Relaxed structures: Imma Zn2SnO4(100) [spinel (110)] on Pm-3m K3AuO(110)

2 cells of Zn2SnO4(100) on 3 of K3AuO(110), with [001] along [1-11]; the film is strained by +3.7% and +1.8% in the plane and −2.4% along its normal. The learned potential PET-MAD placed the film on the substrate, for up to three pairs of terminations. DFT then relaxed up to 6 Å on each side of the interface, with the rest of the substrate held and the rest of the film rigid, and the same atoms of each slab alone.

The interface (18 Au, 54 K, 146 O, 32 Sn and 64 Zn atoms), relaxed in r2SCAN+rVV10:
314
Lattice="5.1855 7.3334 0 -10.371 7.3334 0 0 0 60.48" pbc="T T F"
K -2.598 2.063 7.488
K -7.783 9.396 7.488
K -2.598 9.396 7.488
K -5.183 6.961 8.852
K 0.002 6.961 8.852
O -7.781 7.414 8.882
O -2.595 7.414 8.882
O 2.59 7.414 8.882
K -5.183 14.295 8.852
Au -0.004 3.418 9.126
Au -5.19 10.751 9.126
Au -0.004 10.751 9.126
K -2.596 5.343 10.543
K 2.589 5.343 10.543
K -2.596 12.677 10.543
K -7.779 8.979 10.932
K -2.593 8.979 10.932
K 2.592 8.979 10.932
Au 0 0 12.558
K -5.185 3.667 12.558
O -2.593 3.667 12.558
K 0 3.667 12.558
O 2.593 3.667 12.558
Au -5.186 7.333 12.558
Au 0 7.333 12.558
K -5.186 11 12.558
O -2.593 11 12.558
K -2.593 1.833 14.391
K -7.778 5.5 14.391
K -2.593 5.5 14.391
K 2.593 5.5 14.391
K -7.778 9.167 14.391
K -2.593 9.167 14.391
K 0 0 16.225
Au -5.186 3.667 16.225
Au 0 3.667 16.225
O -7.778 7.333 16.225
K -5.186 7.333 16.225
O -2.593 7.333 16.225
K 0 7.333 16.225
O 2.593 7.333 16.225
Au -5.186 11 16.225
K -2.593 1.833 18.058
K -7.778 5.5 18.058
K -2.593 5.5 18.058
K 2.593 5.5 18.058
K -7.778 9.167 18.058
K -2.593 9.167 18.058
Au 0 0 19.891
K -5.186 3.667 19.891
O -2.593 3.667 19.891
K 0 3.667 19.891
O 2.593 3.667 19.891
Au -5.186 7.333 19.891
Au 0 7.333 19.891
K -5.186 11 19.891
O -2.593 11 19.891
K -2.593 1.833 21.724
K -7.778 5.5 21.724
K -2.593 5.5 21.724
K 2.593 5.5 21.724
K -7.778 9.167 21.724
K -2.593 9.167 21.724
Au -5.156 3.724 23.444
Au -0.091 3.756 23.445
K -5.173 7.288 23.445
Au -5.186 10.943 23.417
K -0.046 0.085 23.485
K 0.029 7.333 23.541
O 2.589 7.409 23.549
O -7.756 7.305 23.562
O -2.614 7.29 23.731
K -8.04 9.427 24.958
K 2.686 5.537 25.311
K -2.899 12.774 25.32
K -2.156 9.275 25.358
K -2.399 5.418 25.55
K 2.496 9.126 25.82
Au 5.101 7.215 26.8
Au 0.069 7.242 26.906
O -7.662 10.908 26.91
O -2.614 10.999 27.202
K -5.284 10.409 27.541
K 0.241 4.04 27.573
O -2.61 3.623 27.77
K -8.207 8.767 28.291
K -4.691 5.12 28.465
Au -2.999 12.161 28.8
K 3.123 5.561 28.916
K -1.767 9.179 28.995
Zn -2.089 3.638 29.515
O -3.471 7.185 29.707
O -6.056 9.093 29.748
O 1.676 3.498 29.845
O -0.858 5.317 29.789
Zn -7.953 6.412 30.59
O -0.918 2.863 31.049
O -3.277 4.565 31.044
Sn -2.131 6.357 31.018
Sn -4.717 8.195 30.971
Zn -4.202 11.591 31.047
Sn 0.477 4.51 31.123
Sn -7.276 10.049 31.084
O 1.721 6.141 31.186
O -6.016 6.545 31.224
O -0.984 8.037 31.203
O -8.449 8.232 31.196
O -3.476 9.79 31.161
O -6.144 11.738 31.154
Zn 0.083 1.311 31.546
Zn 0.826 7.735 31.626
Zn -5.027 4.981 31.714
O 1.732 3.541 32.533
O -0.871 5.389 32.523
Zn 3.112 5.437 32.481
O -3.462 7.196 32.457
O -6.003 9.113 32.52
Zn -2.177 9.072 32.507
Zn -2.127 3.639 32.56
O 4.373 7.299 32.667
O 1.757 9.1 32.685
O -0.818 10.944 32.683
O -3.395 12.799 32.664
Zn -7.117 7.509 32.831
O -1.02 2.586 34.027
O -3.465 4.308 34.018
Zn -0.097 6.471 34.047
O 1.949 6.459 34.041
O -0.804 8.387 34.048
Zn -5.237 10.204 34.017
O -5.989 12.086 34.05
Sn -4.706 13.682 34.047
Zn 1.01 2.565 34.097
O -6.16 6.236 34.09
Zn -4.119 6.237 34.078
O -8.642 7.997 34.09
Sn 3.059 8.181 34.074
Sn 0.456 10.004 34.078
O -3.219 10.112 34.056
Sn -2.137 11.85 34.054
O 4.358 7.271 35.438
O 1.776 9.115 35.439
O -0.828 10.937 35.438
O -3.41 12.782 35.439
Zn -2.119 3.609 35.515
Zn 3.067 5.444 35.516
Zn -7.305 7.276 35.515
Zn -2.119 9.11 35.516
O 1.776 3.616 35.593
O -0.829 5.437 35.593
O -3.409 7.283 35.593
O -6.014 9.103 35.593
Zn -0.06 1.014 36.977
O -0.797 2.899 36.977
Sn 0.474 4.527 36.976
O -3.229 4.618 36.975
Zn -5.245 4.681 36.977
O 1.744 6.155 36.975
Sn -2.119 6.359 36.976
O -5.983 6.566 36.977
Zn 1.005 8.04 36.977
O -1.008 8.1 36.977
Sn -4.711 8.193 36.976
O -8.415 8.284 36.975
O -3.442 9.822 36.975
Sn -7.305 10.026 36.976
Zn -4.181 11.706 36.977
O -6.193 11.767 36.977
Zn -2.119 3.61 38.437
O 1.776 3.615 38.359
O -0.828 5.437 38.359
Zn 3.066 5.442 38.436
Zn -7.304 7.277 38.437
O -3.41 7.282 38.359
O -6.013 9.104 38.359
Zn -2.119 9.109 38.436
O 4.356 7.27 38.514
O 1.776 9.116 38.514
O -0.829 10.937 38.514
O -3.409 12.783 38.514
Zn 1.005 2.54 39.897
O -1.008 2.6 39.898
O -3.441 4.322 39.896
Zn -4.181 6.206 39.897
O -6.193 6.267 39.898
Zn -0.06 6.514 39.898
O 1.956 6.451 39.896
O -8.627 7.988 39.896
Sn 3.066 8.192 39.897
O -0.797 8.399 39.898
Sn 0.474 10.027 39.897
O -3.229 10.118 39.896
Zn -5.245 10.181 39.898
Sn -2.119 11.859 39.897
O -5.983 12.066 39.898
Sn -4.711 13.693 39.897
O 4.358 7.271 41.28
O 1.776 9.115 41.28
O -0.828 10.937 41.28
O -3.41 12.782 41.28
Zn -2.119 3.609 41.357
O 1.776 3.616 41.435
O -0.829 5.437 41.435
Zn 3.067 5.444 41.358
Zn -7.305 7.276 41.357
O -3.409 7.283 41.435
O -6.014 9.103 41.435
Zn -2.119 9.11 41.358
Zn -0.06 1.014 42.819
O -0.797 2.899 42.818
Sn 0.474 4.527 42.818
O -3.229 4.618 42.817
Zn -5.245 4.681 42.819
O 1.744 6.155 42.817
Sn -2.119 6.359 42.818
O -5.983 6.566 42.818
Zn 1.005 8.04 42.818
O -1.008 8.1 42.819
Sn -4.711 8.193 42.818
O -8.415 8.284 42.817
O -3.442 9.822 42.817
Sn -7.305 10.026 42.818
Zn -4.181 11.706 42.818
O -6.193 11.767 42.819
O 1.776 3.615 44.201
O -0.828 5.437 44.201
O -3.41 7.282 44.201
O -6.013 9.104 44.201
Zn -2.119 3.61 44.279
Zn 3.066 5.442 44.278
Zn -7.304 7.277 44.279
Zn -2.119 9.109 44.278
O 4.356 7.27 44.356
O 1.776 9.116 44.356
O -0.829 10.937 44.356
O -3.409 12.783 44.356
Zn 1.005 2.54 45.739
O -1.008 2.6 45.739
O -3.441 4.322 45.738
Zn -4.181 6.206 45.739
O -6.193 6.267 45.739
Zn -0.06 6.514 45.74
O 1.956 6.451 45.738
O -8.627 7.988 45.738
Sn 3.066 8.192 45.739
O -0.797 8.399 45.739
Sn 0.474 10.027 45.738
O -3.229 10.118 45.738
Zn -5.245 10.181 45.74
Sn -2.119 11.859 45.739
O -5.983 12.066 45.739
Sn -4.711 13.693 45.738
O 4.358 7.271 47.121
O 1.776 9.115 47.122
O -0.828 10.937 47.121
O -3.41 12.782 47.122
Zn -2.119 3.609 47.199
Zn 3.067 5.444 47.199
Zn -7.305 7.276 47.199
Zn -2.119 9.11 47.199
O 1.776 3.616 47.277
O -0.829 5.437 47.277
O -3.409 7.283 47.277
O -6.014 9.103 47.277
Sn 0.468 4.512 48.648
Sn -2.13 6.349 48.649
Sn -4.717 8.179 48.648
Sn -7.316 10.016 48.649
Zn -0.09 0.979 48.704
O -0.797 2.896 48.655
Zn -5.276 4.646 48.704
O -3.232 4.618 48.653
O 1.728 6.156 48.656
O -5.982 6.563 48.655
O -1.002 8.087 48.657
Zn 1.037 8.075 48.667
O -8.418 8.285 48.653
O -3.457 9.823 48.656
Zn -4.149 11.741 48.667
O -6.187 11.754 48.657
O 1.774 3.614 50.032
O -0.817 5.45 50.039
Zn 3.148 5.559 50.026
O -3.412 7.281 50.032
O -6.002 9.117 50.039
Zn -2.038 9.226 50.026
Zn -2.113 3.616 50.244
Zn -7.298 7.283 50.244
O 1.735 9.056 50.229
O -3.45 12.723 50.229
O 4.33 7.231 50.263
O -0.855 10.898 50.263
Zn 0.836 2.289 51.149
Zn -4.349 5.956 51.149
Zn 0.072 6.705 51.235
Zn -5.114 10.372 51.235
O -0.964 2.579 51.506
O -3.473 4.354 51.505
O -6.149 6.246 51.506
O -8.659 8.021 51.505
O 1.893 6.354 51.605
O -0.868 8.305 51.602
O -3.292 10.021 51.605
O -6.053 11.972 51.602
Sn 3.068 8.275 51.728
Sn 0.554 10.054 51.726
Sn -2.118 11.941 51.728
Sn -4.632 13.72 51.726
Zn 3.144 5.547 52.787
Zn -2.042 9.214 52.787
O 1.676 8.976 52.95
O -3.51 12.643 52.95
O 4.24 7.1 52.984
O -0.945 10.767 52.984

The strained slab of Imma Zn2SnO4(100) [spinel (110)] alone (128 O, 32 Sn and 64 Zn atoms), relaxed in r2SCAN+rVV10:
224
Lattice="5.1855 7.3334 0 -10.371 7.3334 0 0 0 38.4" pbc="T T F"
O 1.675 3.483 7.608
O -0.954 5.264 7.578
O -3.51 7.15 7.608
O -6.139 8.931 7.578
Zn -2.062 3.697 7.758
Zn -7.247 7.364 7.758
Sn 0.539 4.548 8.835
Sn -2.128 6.433 8.835
Sn -4.646 8.214 8.835
Sn -7.313 10.1 8.835
O -0.87 2.817 8.957
O -3.289 4.527 8.957
O -6.056 6.483 8.957
O -8.475 8.194 8.957
O 1.696 6.18 9.052
O -0.975 8.068 9.053
O -3.489 9.847 9.052
O -6.161 11.735 9.053
Zn 0.08 1.226 9.35
Zn -5.106 4.893 9.35
Zn 0.825 7.781 9.446
Zn -4.36 11.448 9.446
O 1.72 3.546 10.328
O -0.86 5.399 10.304
Zn 3.07 5.457 10.309
O -3.466 7.213 10.329
O -6.045 9.066 10.304
Zn -2.115 9.124 10.309
Zn -2.041 3.728 10.532
O 4.363 7.284 10.522
Zn -7.226 7.395 10.532
O 1.769 9.116 10.531
O -0.823 10.951 10.522
O -3.417 12.783 10.531
O -1.008 2.585 11.9
Zn 1.032 2.575 11.899
O -3.464 4.322 11.9
Zn -4.153 6.242 11.899
O -6.193 6.252 11.9
Zn -0.099 6.475 11.86
O 1.948 6.458 11.899
O -8.649 7.988 11.9
Sn 3.052 8.185 11.912
O -0.797 8.4 11.901
Sn 0.464 10.016 11.912
Zn -5.285 10.141 11.86
O -3.237 10.124 11.899
Sn -2.134 11.852 11.912
O -5.983 12.067 11.901
Sn -4.722 13.682 11.912
O 4.352 7.272 13.28
O 1.77 9.116 13.281
O -0.834 10.938 13.28
O -3.415 12.783 13.281
Zn -2.125 3.61 13.358
O 1.77 3.617 13.435
O -0.835 5.438 13.435
Zn 3.061 5.445 13.358
Zn -7.311 7.277 13.358
O -3.415 7.284 13.435
O -6.02 9.104 13.435
Zn -2.125 9.111 13.358
Zn -0.066 1.015 14.819
O -0.803 2.9 14.819
Sn 0.468 4.528 14.818
O -3.235 4.619 14.817
Zn -5.251 4.682 14.819
O 1.738 6.156 14.818
Sn -2.125 6.36 14.818
O -5.989 6.567 14.819
Zn 0.999 8.041 14.819
O -1.014 8.101 14.819
Sn -4.717 8.194 14.818
O -8.42 8.286 14.817
O -3.447 9.823 14.818
Sn -7.311 10.027 14.818
Zn -4.186 11.707 14.819
O -6.199 11.768 14.819
O 1.77 3.616 16.202
O -0.834 5.438 16.201
O -3.415 7.283 16.202
O -6.019 9.105 16.201
Zn -2.125 3.611 16.279
Zn 3.06 5.443 16.279
Zn -7.31 7.278 16.279
Zn -2.125 9.11 16.279
O 4.351 7.271 16.356
O 1.77 9.117 16.356
O -0.835 10.938 16.356
O -3.415 12.784 16.356
Zn 0.999 2.541 17.74
O -1.014 2.601 17.74
O -3.447 4.323 17.738
Zn -4.186 6.207 17.74
O -6.199 6.268 17.74
Zn -0.066 6.516 17.74
O 1.951 6.452 17.738
O -8.633 7.989 17.738
Sn 3.06 8.194 17.739
O -0.803 8.4 17.74
Sn 0.468 10.028 17.739
O -3.235 10.119 17.738
Zn -5.251 10.182 17.74
Sn -2.125 11.86 17.739
O -5.989 12.067 17.74
Sn -4.717 13.694 17.739
O 4.352 7.272 19.122
O 1.77 9.116 19.123
O -0.834 10.938 19.122
O -3.415 12.783 19.123
Zn -2.125 3.61 19.199
Zn 3.061 5.445 19.2
Zn -7.311 7.277 19.199
Zn -2.125 9.111 19.2
O 1.77 3.617 19.277
O -0.835 5.438 19.277
O -3.415 7.284 19.277
O -6.02 9.104 19.277
Zn -0.066 1.015 20.661
O -0.803 2.9 20.661
Sn 0.468 4.528 20.66
O -3.235 4.619 20.659
Zn -5.251 4.682 20.661
O 1.738 6.156 20.659
Sn -2.125 6.36 20.66
O -5.989 6.567 20.661
Zn 0.999 8.041 20.661
O -1.014 8.101 20.661
Sn -4.717 8.194 20.66
O -8.42 8.286 20.659
O -3.447 9.823 20.659
Sn -7.311 10.027 20.66
Zn -4.186 11.707 20.661
O -6.199 11.768 20.661
O 1.77 3.616 22.044
O -0.834 5.438 22.043
O -3.415 7.283 22.044
O -6.019 9.105 22.043
Zn -2.125 3.611 22.121
Zn 3.06 5.443 22.12
Zn -7.31 7.278 22.121
Zn -2.125 9.11 22.12
O 4.351 7.271 22.198
O 1.77 9.117 22.198
O -0.835 10.938 22.198
O -3.415 12.784 22.198
Zn 0.999 2.541 23.582
O -1.014 2.601 23.582
O -3.447 4.323 23.58
Zn -4.186 6.207 23.582
O -6.199 6.268 23.582
Zn -0.066 6.516 23.582
O 1.951 6.452 23.58
O -8.633 7.989 23.58
Sn 3.06 8.194 23.581
O -0.803 8.4 23.582
Sn 0.468 10.028 23.581
O -3.235 10.119 23.58
Zn -5.251 10.182 23.582
Sn -2.125 11.86 23.581
O -5.989 12.067 23.582
Sn -4.717 13.694 23.581
Zn -2.125 3.61 25.041
Zn 3.061 5.445 25.042
Zn -7.311 7.277 25.041
O 4.352 7.272 24.964
Zn -2.125 9.111 25.042
O 1.77 9.116 24.964
O -0.834 10.938 24.964
O -3.415 12.783 24.964
O 1.77 3.617 25.119
O -0.835 5.438 25.119
O -3.415 7.284 25.119
O -6.02 9.104 25.119
Zn -0.096 0.981 26.547
O -0.802 2.897 26.497
Sn 0.463 4.513 26.49
Zn -5.281 4.647 26.547
O -3.238 4.619 26.495
O 1.722 6.158 26.498
Sn -2.136 6.35 26.491
O -5.988 6.564 26.497
O -1.007 8.088 26.499
Zn 1.031 8.076 26.509
Sn -4.723 8.18 26.49
O -8.424 8.286 26.495
O -3.463 9.824 26.498
Sn -7.321 10.017 26.491
Zn -4.154 11.742 26.509
O -6.193 11.755 26.499
O 1.768 3.615 27.874
O -0.823 5.451 27.881
Zn 3.142 5.56 27.869
O -3.418 7.282 27.874
O -6.008 9.118 27.881
Zn -2.044 9.227 27.869
Zn -2.119 3.617 28.086
O 4.325 7.232 28.105
Zn -7.304 7.284 28.086
O 1.729 9.057 28.072
O -0.861 10.899 28.105
O -3.456 12.724 28.072
Zn 0.831 2.29 28.991
Zn -4.355 5.957 28.991
Zn 0.066 6.707 29.078
Zn -5.12 10.373 29.078
O -0.97 2.58 29.348
O -3.479 4.356 29.348
O -6.155 6.247 29.348
O -8.665 8.022 29.348
O 1.887 6.355 29.448
O -0.874 8.306 29.444
O -3.298 10.022 29.448
O -6.059 11.973 29.444
Sn 3.062 8.276 29.57
Sn 0.548 10.055 29.568
Sn -2.124 11.943 29.57
Sn -4.637 13.722 29.568
Zn 3.138 5.548 30.629
Zn -2.047 9.215 30.629
O 4.235 7.101 30.826
O 1.67 8.977 30.792
O -0.951 10.768 30.826
O -3.515 12.644 30.792

The interface (18 Au, 54 K, 146 O, 32 Sn and 64 Zn atoms), relaxed in r2SCAN+rVV10:
314
Lattice="5.1855 7.3334 0 -10.371 7.3334 0 0 0 60.48" pbc="T T F"
K -2.598 2.063 7.608
K -7.783 9.396 7.608
K -2.598 9.396 7.608
K -5.183 6.961 8.972
K 0.002 6.961 8.972
O -7.781 7.414 9.002
O -2.595 7.414 9.002
O 2.59 7.414 9.002
K -5.183 14.295 8.972
Au -0.004 3.418 9.246
Au -5.19 10.751 9.246
Au -0.004 10.751 9.246
K -2.596 5.343 10.663
K 2.589 5.343 10.663
K -2.596 12.677 10.663
K -7.779 8.979 11.052
K -2.593 8.979 11.052
K 2.592 8.979 11.052
Au 0 0 12.678
K -5.185 3.667 12.678
O -2.593 3.667 12.678
K 0 3.667 12.678
O 2.593 3.667 12.678
Au -5.186 7.333 12.678
Au 0 7.333 12.678
K -5.186 11 12.678
O -2.593 11 12.678
K -2.593 1.833 14.512
K -7.778 5.5 14.512
K -2.593 5.5 14.512
K 2.593 5.5 14.512
K -7.778 9.167 14.512
K -2.593 9.167 14.512
K 0 0 16.345
Au -5.186 3.667 16.345
Au 0 3.667 16.345
O -7.778 7.333 16.345
K -5.186 7.333 16.345
O -2.593 7.333 16.345
K 0 7.333 16.345
O 2.593 7.333 16.345
Au -5.186 11 16.345
K -2.593 1.833 18.178
K -7.778 5.5 18.178
K -2.593 5.5 18.178
K 2.593 5.5 18.178
K -7.778 9.167 18.178
K -2.593 9.167 18.178
Au 0 0 20.012
K -5.186 3.667 20.012
O -2.593 3.667 20.012
K 0 3.667 20.012
O 2.593 3.667 20.012
Au -5.186 7.333 20.012
Au 0 7.333 20.012
K -5.186 11 20.012
O -2.593 11 20.012
K -2.593 1.833 21.845
K -7.778 5.5 21.845
K -2.593 5.5 21.845
K 2.593 5.5 21.845
K -7.778 9.167 21.845
K -2.593 9.167 21.845
K 5.141 7.34 23.441
Au 0.006 3.619 23.519
K -5.206 7.434 23.52
Au -0.007 10.981 23.464
K 0.043 7.382 23.593
O -7.832 7.335 23.703
O -2.585 7.315 23.696
O 2.611 7.342 23.742
Au -5.209 11.017 23.686
K -2.17 5.418 25.373
K -2.869 12.896 25.505
K 2.426 5.393 25.576
K -2.472 9.119 25.58
K -8.083 9.202 25.607
K 2.498 9.092 25.735
K -5.097 4.607 26.55
Au -5.299 7.78 26.638
Au 4.976 7.201 26.77
Au -0.01 7.298 26.936
O -2.435 11.124 27.42
O 2.361 3.643 27.541
O -2.808 3.858 27.455
K -5.248 10.895 27.622
K -0.325 3.951 28.204
K -2.825 6.902 28.716
Zn -3.55 3.476 29.061
O -5.21 4.841 29.12
O -0.954 8.866 29.132
Sn -1.49 10.743 29.076
K 2.027 6.149 29.229
Zn -8.074 10.179 29.18
O 0.662 1.686 29.313
O -5.856 12.592 29.296
K -6.882 7.161 29.361
Sn -5.2 14.459 29.445
O 3.712 7.839 30.624
O 1.121 4.189 30.727
O -1.516 6.06 30.742
O -4.088 7.904 30.742
O -6.825 9.716 30.68
O 1.249 10.004 30.666
O -3.86 13.709 30.704
Zn 0.001 8.52 30.835
O -1.964 11.492 30.837
Zn -0.367 2.116 31.013
Zn -5.005 12.064 30.979
Zn -5.537 5.235 31.105
O 0.935 7.006 31.948
Sn -0.178 5.234 32.016
Sn -5.392 8.81 32
O -1.237 3.443 32.15
O -6.436 7.025 32.094
Sn -2.773 7.017 32.059
O -4.373 10.602 32.117
Sn -7.955 10.721 32.139
Zn -3.212 3.492 32.236
Zn 2.948 6.898 32.184
O -1.497 8.649 32.206
O -6.687 12.343 32.199
O 1.158 1.756 32.302
O -4.016 5.348 32.257
Zn -8.419 7.258 32.304
Zn -2.395 10.398 32.361
O 1.11 4.36 33.499
O -1.455 6.105 33.504
O -4.068 7.974 33.497
O -6.654 9.728 33.485
Zn -0.234 7.858 33.646
Zn -0.1 2.587 33.718
Zn -5.277 6.259 33.701
O 3.699 7.952 33.714
O 1.107 9.758 33.716
Zn -5.457 11.499 33.691
O -1.498 11.594 33.721
O -4.075 13.436 33.721
O 0.925 1.437 35.074
O -1.509 3.158 35.076
Zn -2.237 5.036 35.075
O -4.26 5.104 35.074
Zn 1.866 5.356 35.076
O -6.694 6.825 35.076
O 1.134 7.236 35.074
Zn -7.422 8.702 35.075
Sn 2.406 8.863 35.075
Zn -3.32 9.023 35.076
O -1.297 8.956 35.075
Sn -0.186 10.697 35.074
O -4.051 10.903 35.074
Sn -2.78 12.53 35.075
O -6.483 12.623 35.075
Sn -5.372 14.364 35.074
Zn -0.187 2.446 36.535
Zn -5.373 6.113 36.535
Zn -0.186 7.947 36.535
O 3.705 7.954 36.458
O 1.106 9.774 36.458
Zn -5.372 11.614 36.535
O -1.48 11.621 36.458
O -4.079 13.44 36.458
O 1.106 4.272 36.613
O -1.479 6.121 36.613
O -4.08 7.939 36.613
O -6.665 9.788 36.613
O 1.134 1.736 37.995
Zn -3.32 3.523 37.997
O -1.297 3.456 37.996
Sn -0.186 5.197 37.995
O -4.051 5.403 37.995
O 0.925 6.937 37.995
Zn 2.949 6.869 37.996
Sn -2.78 7.03 37.996
O -6.483 7.123 37.996
Zn -8.505 7.19 37.997
O -1.509 8.658 37.996
Sn -5.372 8.864 37.995
Zn -2.237 10.536 37.996
O -4.26 10.604 37.995
Sn -7.965 10.696 37.996
O -6.694 12.325 37.996
O 1.106 4.274 39.378
O -1.48 6.121 39.379
O -4.079 7.94 39.378
O -6.665 9.787 39.379
Zn -0.186 2.447 39.456
Zn -5.372 6.114 39.456
Zn -0.187 7.946 39.456
O 3.706 7.955 39.534
O 1.106 9.772 39.534
Zn -5.373 11.613 39.456
O -1.479 11.621 39.534
O -4.08 13.439 39.534
O 0.925 1.437 40.916
O -1.509 3.158 40.917
Zn -2.237 5.036 40.917
O -4.26 5.104 40.916
Zn 1.866 5.356 40.918
O -6.694 6.825 40.917
O 1.134 7.236 40.916
Zn -7.422 8.702 40.917
Sn 2.406 8.863 40.917
Zn -3.32 9.023 40.918
O -1.297 8.956 40.917
Sn -0.186 10.697 40.916
O -4.051 10.903 40.916
Sn -2.78 12.53 40.917
O -6.483 12.623 40.917
Sn -5.372 14.364 40.916
O 3.705 7.954 42.3
O 1.106 9.774 42.299
O -1.48 11.621 42.3
O -4.079 13.44 42.299
Zn -0.187 2.446 42.377
Zn -5.373 6.113 42.377
Zn -0.186 7.947 42.377
Zn -5.372 11.614 42.377
O 1.106 4.272 42.455
O -1.479 6.121 42.455
O -4.08 7.939 42.455
O -6.665 9.788 42.455
O 1.134 1.736 43.837
Zn -3.32 3.523 43.839
O -1.297 3.456 43.838
Sn -0.186 5.197 43.837
O -4.051 5.403 43.837
O 0.925 6.937 43.837
Zn 2.949 6.869 43.838
Sn -2.78 7.03 43.838
O -6.483 7.123 43.838
Zn -8.505 7.19 43.839
O -1.509 8.658 43.838
Sn -5.372 8.864 43.837
Zn -2.237 10.536 43.838
O -4.26 10.604 43.837
Sn -7.965 10.696 43.838
O -6.694 12.325 43.838
O 1.106 4.274 45.22
O -1.48 6.121 45.221
O -4.079 7.94 45.22
O -6.665 9.787 45.221
Zn -0.186 2.447 45.298
Zn -5.372 6.114 45.298
Zn -0.187 7.946 45.298
Zn -5.373 11.613 45.298
O 3.706 7.955 45.376
O 1.106 9.772 45.376
O -1.479 11.621 45.376
O -4.08 13.439 45.376
O 0.925 1.437 46.758
O -1.509 3.158 46.759
Zn -2.237 5.036 46.759
O -4.26 5.104 46.758
Zn 1.866 5.356 46.76
O -6.694 6.825 46.759
O 1.134 7.236 46.758
Zn -7.422 8.702 46.759
Sn 2.406 8.863 46.759
Zn -3.32 9.023 46.76
O -1.297 8.956 46.759
Sn -0.186 10.697 46.758
O -4.051 10.903 46.758
Sn -2.78 12.53 46.759
O -6.483 12.623 46.759
Sn -5.372 14.364 46.758
O 3.735 7.983 48.103
O 1.096 9.769 48.133
O -1.451 11.65 48.103
O -4.09 13.436 48.133
Zn -0.164 2.457 48.219
Zn -5.35 6.124 48.219
Zn -0.211 7.898 48.176
Zn -5.397 11.565 48.176
O 1.115 4.226 48.339
O -1.519 6.114 48.288
O -4.071 7.893 48.339
O -6.705 9.781 48.288
Sn -0.244 5.168 49.648
O 0.977 6.868 49.632
Zn 2.967 6.85 49.57
O -1.51 8.671 49.649
Sn -5.43 8.835 49.648
O -4.209 10.534 49.632
Zn -2.218 10.517 49.57
O -6.695 12.337 49.649
O -1.304 3.423 49.697
Zn -3.334 3.479 49.749
Zn -8.52 7.146 49.749
O -6.489 7.09 49.697
O 1.163 1.737 49.839
O -4.022 5.404 49.839
Sn -2.748 7.03 49.779
Sn -7.934 10.697 49.779
Zn -0.06 8.13 50.937
Zn -5.245 11.797 50.937
O -1.257 6.339 51.028
O -6.443 10.006 51.028
Zn -0.276 2.151 51.124
O 1.079 4.303 51.116
Zn -5.461 5.818 51.124
O 3.715 7.776 51.054
O -4.107 7.969 51.116
O -1.47 11.443 51.054
O 1.151 9.643 51.152
O -4.034 13.31 51.152
Zn 1.208 5.797 52.136
Zn -3.978 9.463 52.136
Sn 2.524 8.759 52.287
Sn -2.661 12.426 52.287
O -1.197 2.587 52.774
O -6.383 6.254 52.774
O 1.143 7.427 52.864
O -4.042 11.094 52.864
